Relaxed crystal structures

TiTaN2 (P4/mmm), relaxed in r2SCAN:
{"group": "P4/mmm", "cell": {"a": 3.061, "c": 4.31}, "sites": [["Ti", "1a", 0, 0, 0], ["Ta", "1d", 0.5, 0.5, 0.5], ["N", "1b", 0, 0, 0.5], ["N", "1c", 0.5, 0.5, 0]]}

Ti6IrZn (Pm-3), relaxed in r2SCAN:
{"group": "Pm-3", "cell": {"a": 5.029}, "sites": [["Ti", "6f", 0.2499, 0, 0.5], ["Ir", "1a", 0, 0, 0], ["Zn", "1b", 0.5, 0.5, 0.5]]}
